Relaxed structures from a DFT study of an N dangling bond (backed by two Ga and one Al) near the interface of Si3N4 on the polar faces of Al0.25Ga0.75N

They can include metastable forms and reference structures, such as a clean host or a free molecule. Learned potentials proposed many of the starting structures, and made any amorphous part.

A periodic cell (Al20Ga55H20N146Si50, charge +1), relaxed in HSE06:
291
Lattice="11.4786 0 0 -0.4415 11.4701 0 -0.3003 -0.2072 23.7841" pbc="T T T"
N 10.219 1.224 0.459
N 0.023 6.646 0.51
N 7.558 10.44 0.594
N 9.158 4.444 0.677
N 6.982 2.012 0.806
N 3.819 2.731 0.845
N 0.742 3.546 0.84
N 6.077 5.042 0.753
N 2.117 8.911 0.839
N 10.581 9.692 0.787
N 4.284 11.095 0.8
N 1.645 0.428 0.948
N 3.095 5.822 0.938
N 8.313 7.386 0.861
N 5.231 8.062 0.87
Ga 8.733 2.518 1.234
Ga 6.572 0.274 1.329
Ga 10.154 7.868 1.323
Al 9.266 10.991 1.264
Al 0.419 1.694 1.355
Ga 5.673 3.206 1.408
Ga 10.941 4.886 1.399
Al 4.756 6.285 1.444
Ga 1.784 7.061 1.365
Ga 6.996 8.701 1.382
Al 0.853 10.207 1.435
Ga 3.357 0.919 1.471
Ga 2.573 4.119 1.467
Ga 7.812 5.589 1.456
Ga 3.891 9.335 1.5
N 8.797 2.532 3.235
N 9.22 10.944 3.171
N 6.549 0.193 3.286
N 0.364 1.767 3.266
N 10.959 4.862 3.305
N 10.101 7.857 3.266
N 6.957 8.648 3.319
N 0.864 10.09 3.33
N 3.497 0.97 3.399
N 5.659 3.332 3.357
N 2.574 4.072 3.406
N 7.819 5.564 3.362
N 4.826 6.342 3.358
N 1.729 7.124 3.358
N 3.897 9.329 3.412
Ga 1.689 0.459 3.933
Ga 10.098 1.252 3.92
Ga 7.001 2.01 3.894
Al 3.041 5.846 3.925
Ga 8.319 7.372 3.94
Ga 10.544 9.662 3.915
Ga 7.459 10.437 3.934
Ga 3.902 2.772 3.999
Ga 0.801 3.534 3.968
Ga 9.2 4.3 3.951
Al 6.083 5.067 3.976
Ga -0.035 6.621 3.99
Al 5.234 8.096 3.974
Al 2.14 8.862 3.999
Ga 4.363 11.152 4.01
N 3.002 5.855 5.846
N 1.697 0.468 5.895
N 10.098 1.231 5.872
N 6.989 1.957 5.872
N 3.896 2.76 5.933
N 0.775 3.553 5.918
N 9.251 4.309 5.895
N 6.108 5.05 5.855
N -0.033 6.569 5.935
N 8.331 7.376 5.878
N 5.209 8.139 5.859
N 2.168 8.858 5.895
N 10.534 9.661 5.863
N 7.427 10.459 5.885
N 4.381 11.137 5.961
Al 6.555 0.217 6.52
Ga 8.761 2.502 6.501
Ga 5.675 3.262 6.528
Ga 2.571 4.061 6.527
Al 10.982 4.81 6.524
Ga 7.874 5.572 6.489
Ga 4.779 6.334 6.509
Al 1.723 7.102 6.494
Ga 10.108 7.883 6.523
Ga 6.98 8.654 6.5
Al 3.906 9.37 6.508
Ga 0.833 10.151 6.546
Ga 9.21 10.924 6.533
Ga 3.462 0.968 6.56
Ga 0.384 1.745 6.555
N 6.544 0.217 8.425
N 8.759 2.504 8.444
N 10.993 4.795 8.419
N 7.831 5.561 8.426
N 1.728 7.097 8.383
N 6.95 8.63 8.442
N 3.93 9.331 8.403
N 3.431 1 8.522
N 0.419 1.704 8.524
N 5.639 3.285 8.486
N 2.616 4.011 8.484
N 4.831 6.321 8.47
N 10.104 7.914 8.465
N 0.847 10.191 8.517
N 9.213 10.917 8.485
Ga 9.199 4.313 9.027
Al 6.111 5.037 9.049
Ga -0.039 6.608 9.027
Ga 8.316 7.363 9.021
Al 5.228 8.092 9.032
Ga 10.089 1.238 9.106
Ga 6.985 1.998 9.091
Al 3.903 2.759 9.102
Ga 0.847 3.519 9.132
Ga 3.026 5.818 9.095
Ga 2.16 8.86 9.106
Ga 7.43 10.411 9.087
Ga 4.319 11.134 9.065
Al 1.721 0.455 9.163
Ga 10.56 9.695 9.188
N 6.131 4.999 10.947
N 8.344 7.381 10.931
N 5.217 8.083 10.923
N 3.907 2.763 11.005
N 9.196 4.312 10.955
N 2.97 5.841 11.045
N -0.019 6.644 10.953
N 4.274 11.044 11.009
N 1.691 0.451 11.088
N 10.071 1.295 11.052
N 7.042 1.975 11.064
N 0.825 3.498 11.13
N 2.183 8.805 11.077
N 7.433 10.409 11.052
N 10.558 9.752 11.21
Ga 10.971 4.865 11.525
Ga 6.47 0.164 11.609
Al 0.358 1.708 11.645
Al 8.788 2.576 11.581
Ga 5.674 3.224 11.629
Ga 7.863 5.619 11.589
Ga 4.788 6.268 11.569
Ga 10.097 7.9 11.615
Ga 6.986 8.595 11.576
Al 3.93 9.262 11.605
Ga 3.48 0.964 11.707
Al 1.671 7.071 11.678
Ga 2.612 4.055 11.789
Ga 9.134 11.026 11.753
Ga 0.946 10.116 11.86
H 0.241 1.509 13.226
H 3.712 1.108 13.293
N 6.108 0.015 13.45
N 8.939 2.939 13.392
N 10.8 5.194 13.457
N 8.081 5.768 13.509
N 5.02 6.095 13.471
N 9.986 7.812 13.514
N 6.978 8.281 13.471
N 1.391 7.147 13.555
N 4.056 8.678 13.567
N 5.588 3.124 13.742
N 2.971 4.262 13.674
N 9.022 -0.001 13.823
N 1.575 9.823 13.819
H 6.562 3.374 13.946
H -0.009 4.532 13.874
Si 9.156 4.561 13.932
Si 8.39 7.41 14.028
H 4.261 9.612 13.955
Si -0.217 6.834 14.118
Si 5.489 7.609 14.056
Si 4.574 4.636 14.226
H 0.468 2.649 14.308
Si 2.381 8.338 14.321
H 9.325 10.98 14.367
Si 5.625 1.342 14.482
Si 6.963 11.184 14.519
Si 8.848 1.719 14.577
N 0.575 3.383 15.018
Si 2.197 3.889 15.137
Si 0.903 10.598 15.112
N 7.275 1.382 15.185
N 1.542 0.798 15.386
N 10.678 10.654 15.537
N 9.22 4.316 15.601
N 3.397 2.725 15.727
N 8.454 7.86 15.749
N 4.685 0.457 15.814
N 10.113 1.838 15.774
N 5.685 7.66 15.773
N 6.602 10.191 15.842
N -0.383 6.783 15.877
Si 10.633 3.456 16.023
N 4.731 4.812 15.965
N 2.802 8.039 16.023
Si -0.082 0.81 16.137
Si 3.042 1.163 16.156
H 9.077 5.119 16.194
N 1.963 5.238 16.277
Si 7.022 8.598 16.331
Si 9.812 7.583 16.757
Si 4.363 7.924 16.76
N 1.281 10.016 16.753
Si 5.288 10.848 16.843
Si 4.57 3.316 16.861
H 6.453 2.021 16.975
Si 0.499 5.744 17.01
Si 3.465 5.369 17.064
Si -0.366 10.2 17.151
N 4.235 9.562 17.407
N 11.074 4.21 17.474
Si 2.506 9.164 17.453
N 5.716 2.317 17.622
H 6.816 5.995 17.609
N 2.583 1.337 17.796
N 10.302 8.917 17.805
N -0.132 0.312 17.87
N 9.399 6.431 17.953
N 4.068 6.683 17.969
N 3.528 3.987 18.079
N 7.013 8.765 18.07
N 6.857 0.042 18.191
H 1.968 0.63 18.168
H 8.789 2.117 18.448
N 0.588 6.744 18.452
Si 7.92 5.928 18.578
Si 2.709 2.704 18.8
Si 10.056 3.881 18.895
Si 7.407 10.295 18.917
N 9.652 2.201 18.978
Si 5.889 1.25 19.073
N 8.343 4.389 19.168
Si 10.557 6.508 19.24
N 2.094 8.85 19.201
Si 10.384 0.695 19.285
N 9.011 10.688 19.39
Si 10.113 9.322 19.495
Si 6.432 8.022 19.554
Si 4.234 6.227 19.68
Si 1.59 7.268 19.784
N 5.01 -0.166 19.901
N 3.921 2.204 19.91
N 1.368 3.034 19.856
N 10.912 4.967 19.941
N 5.407 4.859 20.032
N 7.432 6.747 20.045
N 2.536 5.852 20.131
N 9.841 7.798 20.165
N 4.846 7.889 20.175
N 6.438 2.447 20.289
Si 7.101 4.047 20.291
N 2.134 0.312 20.376
N 6.923 9.424 20.425
Si 1.694 10.055 20.445
Si 1.121 4.659 20.47
N -0.044 9.888 20.488
Si 4.913 3.317 20.637
Si 3.776 0.684 20.667
Si 4.73 9.652 20.78
Si 1.129 1.605 20.926
N 10.983 0.975 21.014
H -0.402 10.718 20.979
Si 8.586 7.351 21.187
H 0.138 8.248 21.328
N 0.656 7.37 21.372
H 7.655 0.96 21.516
N 7.74 8.996 21.619
N 3.073 9.847 21.585
N 7.327 4.345 22.029
N 8.308 0.427 22.097
N 0.738 4.859 22.177
N 9.464 6.12 22.202
N 4.005 0.944 22.345
N 4.48 3.628 22.267
N 5.42 10.185 22.315
Si 9.784 1.326 22.411
N 1.645 2.321 22.412
N 10.089 3.092 22.388
H 5.424 6.135 22.374
Si -0.198 6.272 22.48
Si 7.111 10.359 22.612
Si 8.92 4.435 22.699
Si 5.734 4.75 22.786
Si 3.384 2.421 22.917
Si 0.351 3.383 22.904
Si 3.931 10.841 22.852
H 8.01 7.106 23.633
H 4.884 7.88 23.635
H 1.89 8.7 23.603
H 10.381 9.5 23.555

A periodic cell (Al40Ga110H41N292Si100, charge +1), relaxed in HSE06:
583
Lattice="11.0371 11.4701 0 -11.9201 11.4701 0 -0.3003 -0.2072 23.7841" pbc="T T T"
H -4.188 10.323 0.016
N -1.258 1.21 0.46
N 0.034 6.638 0.532
N -1.727 12.685 0.465
N -0.415 18.11 0.507
N 7.554 10.433 0.589
N -2.311 4.421 0.681
N -2.759 15.903 0.667
N 0.753 3.534 0.837
N 2.112 8.905 0.84
N -0.921 9.689 0.824
N -7.171 11.081 0.77
N 4.279 11.089 0.794
N -4.931 13.46 0.794
N 6.54 13.474 0.81
N -8.088 14.192 0.833
N 3.375 14.195 0.839
N 0.295 15.005 0.832
N -5.832 16.509 0.754
N 5.635 16.501 0.757
N 1.684 20.376 0.84
N -1.337 21.155 0.784
N -3.179 7.379 0.916
N -6.237 8.046 0.911
N 5.231 8.059 0.867
N -10.275 11.89 0.949
N 2.652 17.281 0.945
N -3.603 18.851 0.858
N 3.099 5.818 0.951
N -4.01 10.428 1.003
N 1.191 11.894 0.952
Ga -3.182 13.974 1.242
Ga 8.294 13.983 1.228
Ga -1.344 7.865 1.333
Al -2.231 10.976 1.316
Al 9.265 10.983 1.259
Ga 6.127 11.736 1.324
Ga -1.763 19.332 1.318
Al 0.421 1.687 1.351
Ga -0.53 4.88 1.396
Ga -3.656 5.582 1.44
Al 4.761 6.281 1.443
Ga 1.781 7.055 1.373
Ga 6.997 8.695 1.377
Al -10.622 10.2 1.431
Al 0.832 10.198 1.423
Ga -5.381 11.752 1.422
Ga -8.55 12.37 1.438
Al -0.042 13.156 1.354
Ga -6.235 14.668 1.396
Ga 5.231 14.67 1.404
Ga -0.978 16.349 1.391
Al 4.314 17.745 1.45
Ga 1.346 18.527 1.362
Ga 2.582 4.106 1.457
Ga -4.493 8.638 1.544
Ga -7.574 9.335 1.496
Ga 3.885 9.33 1.494
Ga 2.906 12.383 1.463
Ga 2.125 15.578 1.461
Ga -4.099 17.052 1.451
N -2.684 2.521 3.234
N -2.253 10.946 3.232
N 9.218 10.936 3.168
N -3.129 13.997 3.247
N 0.361 1.76 3.263
N -0.517 4.852 3.306
N -1.379 7.847 3.291
N 6.957 8.643 3.316
N 0.86 10.083 3.328
N 6.104 11.655 3.283
N -0.085 13.233 3.269
N -0.962 16.327 3.3
N -1.819 19.322 3.263
N 0.42 21.553 3.327
N 2.576 4.064 3.401
N -3.659 5.552 3.362
N 4.83 6.339 3.357
N 1.731 7.118 3.366
N -7.583 9.327 3.419
N 3.895 9.325 3.409
N -5.393 11.683 3.368
N -8.425 12.431 3.381
N 3.05 12.434 3.394
N -6.258 14.8 3.351
N 5.213 14.795 3.356
N 2.127 15.533 3.403
N -4.098 17.031 3.36
N 4.378 17.802 3.37
N 1.285 18.589 3.358
N -4.533 8.619 3.45
Ga -2.28 4.291 3.945
Al 3.042 5.839 3.916
Ga -0.935 9.653 3.931
Ga 7.456 10.432 3.929
Ga -10.231 11.926 3.918
Ga 1.241 11.921 3.925
Ga -1.824 12.719 3.941
Ga 9.654 12.715 3.914
Ga -4.923 13.49 3.928
Ga 6.557 13.474 3.887
Al 2.595 17.306 3.922
Ga -3.602 18.838 3.935
Ga -1.377 21.127 3.91
Ga 0.802 3.528 3.961
Ga -0.036 6.613 3.991
Ga -3.151 7.346 3.977
Al -6.264 8.082 4.014
Al 5.232 8.094 3.969
Al 2.137 8.858 3.995
Ga -4.026 10.44 3.97
Ga -7.133 11.149 4.036
Ga 4.359 11.147 4.004
Ga -8.017 14.233 3.987
Ga 3.457 14.235 3.994
Ga 0.356 14.997 3.965
Ga -2.72 15.766 3.95
Al -5.836 16.534 3.97
Al 5.643 16.529 3.974
Ga -0.478 18.085 3.986
Al 1.697 20.327 3.996
N 3.003 5.85 5.841
N 2.553 17.317 5.846
N -1.383 1.224 5.868
N 0.775 3.547 5.914
N -2.229 4.3 5.893
N -0.031 6.562 5.939
N -3.144 7.362 5.912
N -6.288 8.13 5.892
N 5.208 8.138 5.855
N -9.317 8.854 5.895
N 2.168 8.856 5.893
N -0.943 9.654 5.88
N -4.056 10.458 5.92
N 7.424 10.455 5.881
N -10.226 11.934 5.887
N 1.252 11.934 5.893
N -1.824 12.703 5.892
N -4.932 13.433 5.898
N 6.545 13.421 5.868
N -8.024 14.225 5.927
N 3.451 14.225 5.931
N 0.33 15.019 5.918
N -2.67 15.778 5.896
N -5.813 16.519 5.851
N 5.664 16.514 5.857
N -0.478 18.035 5.933
N -3.591 18.844 5.875
N -1.389 21.126 5.859
N -7.11 11.132 5.984
N 4.378 11.133 5.957
Ga 0.382 1.74 6.547
Ga -2.72 2.495 6.494
Ga 2.57 4.057 6.518
Al -0.497 4.803 6.518
Ga -3.606 5.559 6.495
Ga -6.707 6.321 6.516
Ga 4.778 6.332 6.502
Al 1.723 7.097 6.487
Ga -1.367 7.876 6.532
Ga -4.504 8.646 6.504
Ga 6.978 8.651 6.495
Al -7.584 9.366 6.523
Al 3.904 9.368 6.503
Ga -10.65 10.149 6.54
Ga 0.833 10.148 6.547
Ga -2.268 10.92 6.543
Ga 9.208 10.919 6.528
Al -5.372 11.687 6.531
Al 6.11 11.683 6.514
Ga -3.159 13.974 6.513
Ga -6.251 14.735 6.531
Ga 5.23 14.725 6.523
Ga 2.126 15.525 6.524
Al -0.94 16.277 6.522
Ga -4.048 17.04 6.486
Al 1.277 18.567 6.491
Ga -1.814 19.35 6.519
Ga -8.466 12.438 6.562
Ga 3.016 12.434 6.556
Ga -0.057 13.212 6.558
N -2.723 2.498 8.439
N -0.488 4.79 8.414
N -3.652 5.552 8.43
N 1.728 7.096 8.377
N -4.535 8.626 8.448
N 6.948 8.629 8.438
N -7.557 9.328 8.412
N 3.929 9.33 8.398
N -5.383 11.688 8.435
N 6.099 11.683 8.42
N -0.929 16.263 8.418
N -4.092 17.031 8.423
N 1.282 18.564 8.381
N 0.414 1.701 8.518
N 2.612 4.011 8.477
N -6.654 6.313 8.474
N 4.829 6.322 8.464
N -1.374 7.911 8.472
N -10.636 10.19 8.513
N 0.847 10.19 8.518
N -2.267 10.917 8.494
N 9.209 10.914 8.48
N -8.497 12.472 8.523
N 2.986 12.467 8.519
N -0.024 13.172 8.527
N -3.162 13.976 8.454
N 5.193 14.749 8.483
N -6.288 14.759 8.488
N 2.17 15.477 8.483
N -1.819 19.382 8.462
Ga -2.281 4.306 9.022
Al -5.373 5.029 9.048
Ga -0.038 6.603 9.021
Ga -3.166 7.358 9.014
Al -6.257 8.087 9.029
Al 5.226 8.092 9.026
Ga -2.723 15.785 9.028
Al -5.812 16.509 9.047
Ga -0.484 18.076 9.025
Ga -3.607 18.833 9.017
Ga -1.393 1.235 9.1
Ga 0.844 3.516 9.124
Ga 3.025 5.817 9.085
Ga -9.326 8.857 9.107
Ga 2.159 8.858 9.102
Ga -4.052 10.409 9.084
Ga 7.427 10.41 9.083
Ga -7.168 11.134 9.063
Ga 4.316 11.132 9.061
Ga -1.832 12.708 9.108
Ga -4.939 13.471 9.09
Ga 6.54 13.464 9.086
Al -8.022 14.23 9.099
Al 3.458 14.225 9.099
Ga 0.402 14.988 9.132
Ga 2.579 17.284 9.093
Ga -0.919 9.693 9.188
Al -10.204 11.924 9.16
Al 1.278 11.923 9.163
Ga -1.364 21.163 9.184
N -2.284 4.306 10.947
N -5.352 4.994 10.943
N -0.018 6.639 10.946
N -3.138 7.377 10.922
N -6.27 8.079 10.917
N 5.216 8.086 10.916
N -5.79 16.474 10.944
N -3.578 18.852 10.928
N -1.411 1.291 11.045
N 2.968 5.843 11.034
N -4.049 10.408 11.048
N 7.431 10.409 11.048
N -7.213 11.044 11.003
N 4.272 11.044 11.005
N -8.017 14.235 10.999
N 3.462 14.23 11.002
N -2.726 15.786 10.954
N 2.521 17.308 11.042
N -0.464 18.114 10.951
N 0.821 3.495 11.121
N -9.303 8.804 11.075
N 2.181 8.805 11.072
N -10.234 11.92 11.084
N 1.246 11.92 11.087
N -1.852 12.766 11.052
N 6.597 13.442 11.059
N -4.882 13.45 11.061
N 0.38 14.967 11.13
N -0.922 9.752 11.207
N -1.365 21.222 11.207
Ga -0.511 4.862 11.519
Ga -0.952 16.335 11.525
Al 0.354 1.707 11.64
Al -2.693 2.573 11.575
Ga -3.618 5.614 11.576
Ga -6.696 6.264 11.56
Ga 4.784 6.273 11.56
Ga -1.383 7.896 11.599
Ga -4.498 8.591 11.563
Ga 6.984 8.596 11.573
Al -7.554 9.261 11.599
Al 3.928 9.262 11.601
Ga -5.456 11.636 11.591
Ga 6.026 11.633 11.606
Al -0.087 13.177 11.645
Al -3.134 14.05 11.577
Ga -6.251 14.7 11.624
Ga 5.229 14.691 11.627
Ga -4.06 17.092 11.589
Ga -1.826 19.37 11.613
Al 1.669 7.07 11.671
Ga -2.348 11.025 11.749
Ga -8.445 12.435 11.7
Ga 3.035 12.432 11.704
Al 1.225 18.541 11.676
Ga 2.605 4.058 11.777
Ga 9.131 11.026 11.752
Ga 2.166 15.523 11.788
Ga -10.537 10.117 11.861
Ga 0.943 10.114 11.858
H 0.235 1.508 13.219
H -0.201 12.981 13.225
H -8.212 12.591 13.284
H 3.268 12.575 13.29
N -2.54 2.936 13.383
N -0.685 5.193 13.448
N -5.825 11.495 13.425
N 5.664 11.484 13.446
N -2.98 14.417 13.386
N -3.404 5.76 13.491
N -6.468 6.09 13.461
N 5.015 6.106 13.461
N 1.386 7.151 13.546
N -1.496 7.807 13.492
N -4.508 8.268 13.45
N 6.979 8.286 13.467
N -1.122 16.668 13.457
N -3.841 17.243 13.509
N -1.935 19.285 13.512
N -7.428 8.678 13.556
N 4.055 8.685 13.56
N 0.946 18.621 13.551
N 2.952 4.282 13.657
N -6.348 14.61 13.733
N 5.142 14.592 13.736
N 2.523 15.728 13.67
N -9.91 9.828 13.816
N 1.573 9.826 13.812
N -2.902 11.474 13.807
N 8.579 11.468 13.819
H -0.019 4.53 13.869
Si -2.329 4.558 13.924
H -7.218 9.61 13.945
H 4.256 9.619 13.949
H 6.115 14.844 13.942
H -5.377 14.862 13.945
Si -2.766 16.036 13.932
H -0.453 16.005 13.876
Si -3.092 7.402 14.001
Si -5.997 7.603 14.041
Si -3.531 18.886 14.029
Si -0.222 6.835 14.109
Si 5.488 7.617 14.052
Si -0.659 18.308 14.118
Si -7.369 16.123 14.214
Si 4.126 16.103 14.222
H 0.452 2.651 14.303
Si 2.378 8.341 14.312
H 0.021 14.119 14.304
Si 1.936 19.813 14.316
H -2.162 10.981 14.356
H 9.324 10.981 14.366
Si -4.524 11.193 14.488
Si 6.962 11.185 14.516
Si -6.309 12.824 14.454
Si 5.18 12.811 14.479
Si -3.077 13.194 14.566
Si 8.404 13.191 14.572
N 0.556 3.39 15.007
N 0.129 14.853 15.015
Si 2.174 3.909 15.12
Si -10.58 10.606 15.11
Si 0.9 10.597 15.107
Si 1.752 15.356 15.136
N -4.656 12.859 15.153
N 6.831 12.853 15.178
N -10.391 12.278 15.377
N 1.098 12.266 15.384
N -0.804 10.653 15.523
N -1.245 22.126 15.539
N -2.275 4.314 15.592
N -2.702 15.788 15.6
N -3.026 7.848 15.709
N -8.552 14.219 15.708
N 2.954 14.193 15.722
N -3.463 19.336 15.749
N -1.374 1.84 15.771
N -5.8 7.65 15.754
N 5.687 7.668 15.768
N -4.897 10.178 15.786
N 6.604 10.195 15.842
N -7.261 11.947 15.77
N 4.243 11.928 15.81
N -1.813 13.307 15.764
N -0.396 6.785 15.863
N -7.222 16.312 15.949
N -0.823 18.257 15.875
Si -0.86 3.462 16.021
N -8.68 8.044 16.012
N 2.804 8.044 16.01
Si -1.291 14.925 16.022
N 4.286 16.28 15.959
Si -0.09 0.815 16.137
Si -0.531 12.276 16.129
Si -8.895 12.657 16.141
H -2.443 5.104 16.198
Si 2.598 12.632 16.154
H -2.846 16.59 16.195
N 1.94 5.258 16.252
Si -4.454 8.586 16.285
Si 7.024 8.603 16.333
N 1.521 16.705 16.273
Si -1.686 7.576 16.741
Si -7.114 7.924 16.749
N -10.193 10.03 16.75
N 1.273 10.009 16.746
Si 4.363 7.934 16.751
Si -6.216 10.866 16.771
Si 5.29 10.852 16.845
Si -7.392 14.82 16.843
Si -2.103 19.06 16.759
H -5.514 13.531 16.927
Si 4.129 14.785 16.856
Si 3.433 5.399 17.05
Si 0.482 5.752 17.002
H 6.013 13.49 16.971
Si 0.059 17.215 17.008
Si -0.376 10.192 17.14
Si 3.021 16.839 17.064
Si -0.804 21.679 17.154
Si -8.97 9.168 17.443
N -7.24 9.574 17.379
N 4.231 9.57 17.4
N -0.417 4.216 17.466
Si 2.5 9.16 17.451
N -0.846 15.68 17.47
N -6.237 13.837 17.582
N 5.275 13.785 17.616
H -5.096 17.474 17.606
H -4.683 6.049 17.7
N -1.197 8.913 17.78
N -9.332 12.834 17.787
N 2.14 12.806 17.793
N -1.607 20.392 17.807
N -0.136 0.323 17.866
N -2.09 6.427 17.938
N -0.585 11.777 17.856
N 4.053 6.703 17.96
N -4.407 8.769 18.003
N -5.089 11.593 18.029
N -2.514 17.907 17.954
N 3.617 18.16 17.955
N 3.488 4.015 18.062
N 7.014 8.769 18.07
N 3.089 15.454 18.074
N 6.422 11.514 18.193
H -9.892 12.099 18.188
H 1.522 12.101 18.164
N 0.589 6.751 18.436
N 0.155 18.213 18.448
H -3.161 13.604 18.5
H 8.326 13.601 18.472
Si -3.56 5.993 18.649
Si -3.994 17.404 18.578
Si -4.125 10.362 18.725
Si -9.255 14.208 18.794
Si 2.271 14.173 18.797
Si -1.426 3.896 18.901
Si 7.417 10.297 18.921
Si -1.86 15.35 18.894
N -1.836 2.214 18.981
Si -6.026 12.751 19.006
N -2.263 13.671 18.97
Si 5.452 12.725 19.073
N -3.132 4.43 19.198
Si -0.925 6.514 19.221
N 2.096 8.847 19.194
N -9.378 8.853 19.185
N -3.573 15.863 19.165
Si -1.353 17.981 19.24
Si -1.097 0.707 19.285
N -2.516 10.675 19.346
Si -1.557 12.147 19.269
N 9.023 10.691 19.388
Si -1.394 9.297 19.475
Si -1.79 20.796 19.501
Si 6.438 8.029 19.559
Si -4.986 8.125 19.565
Si 4.222 6.243 19.671
Si 3.837 17.739 19.674
N 1.294 3.036 19.826
Si 1.578 7.268 19.788
N -6.95 11.407 19.812
Si 1.166 18.739 19.777
N -0.561 4.982 19.931
N 4.568 11.306 19.895
N 3.485 13.678 19.907
N 0.929 14.504 19.851
N -0.999 16.438 19.937
N -8.117 13.767 19.979
N 4.986 16.345 20.033
N -6.524 16.367 20.023
N -4.482 18.22 20.044
N 2.532 5.856 20.124
N -3.991 6.861 20.101
N -6.589 7.918 20.124
N 2.119 17.332 20.129
N -1.595 7.776 20.162
N 4.847 7.904 20.167
N -4.85 9.755 20.166
N -5.533 13.953 20.226
N -2.069 19.271 20.166
Si -4.366 4.053 20.307
N 6 13.924 20.283
Si -4.831 15.524 20.275
N 6.947 9.423 20.425
N -0.057 9.898 20.431
Si -9.753 10.069 20.434
Si 1.678 10.054 20.427
N -9.79 11.793 20.364
N 1.695 11.783 20.365
Si 1.106 4.659 20.466
Si 0.695 16.134 20.467
N -0.462 21.354 20.488
Si -7.035 14.829 20.617
Si 4.476 14.802 20.626
Si -6.698 9.743 20.653
Si -8.157 12.207 20.654
Si 3.336 12.155 20.661
Si 4.71 9.653 20.771
Si 1.124 1.611 20.913
Si 0.687 13.068 20.914
N -0.496 0.964 21.012
H -0.416 10.706 20.953
N -0.935 12.419 20.996
H -0.819 22.187 20.975
Si -3.324 18.817 21.186
Si -2.796 7.38 21.317
H 0.126 8.225 21.343
H -0.285 19.716 21.329
N 0.681 7.372 21.397
N 0.226 18.834 21.37
N -8.339 9.888 21.524
H 7.213 12.432 21.523
N 7.755 8.992 21.622
N 3.063 9.85 21.575
Si -4.222 10.096 21.762
N -4.14 4.34 22.042
N -3.553 11.753 22.011
N -4.59 15.802 22.016
N 7.867 11.892 22.097
N 0.77 4.843 22.18
N -1.942 6.043 22.214
N -3.283 8.75 22.171
N 0.295 16.316 22.175
N -2.45 17.577 22.196
N -5.949 10.155 22.253
N 5.415 10.177 22.305
H -4.361 12.301 22.323
N -7.858 12.415 22.331
N 3.564 12.411 22.34
N -7.421 15.115 22.27
N 4.042 15.098 22.26
Si -1.686 1.315 22.409
N 1.666 2.31 22.398
N -1.37 3.071 22.392
H -6.057 6.131 22.382
H 5.454 6.143 22.382
Si -2.122 12.735 22.371
N 1.2 13.78 22.404
N -1.836 14.526 22.373
Si -0.176 6.247 22.494
Si -0.635 17.735 22.474
Si 7.108 10.353 22.605
Si -2.529 4.428 22.697
Si -2.996 15.883 22.685
Si -7.426 10.834 22.806
Si 3.927 10.837 22.845
Si -6.172 16.222 22.786
Si 5.302 16.219 22.788
Si 0.37 3.368 22.899
Si -8.506 13.884 22.898
Si 2.946 13.89 22.909
Si -0.098 14.835 22.895
H 4.885 7.875 23.633
H 1.877 8.683 23.604
H -1.269 9.462 23.586
H -3.906 18.57 23.631
H 1.46 20.168 23.605
H -1.539 20.965 23.552
H -3.532 7.336 23.691
H -6.506 7.893 23.677
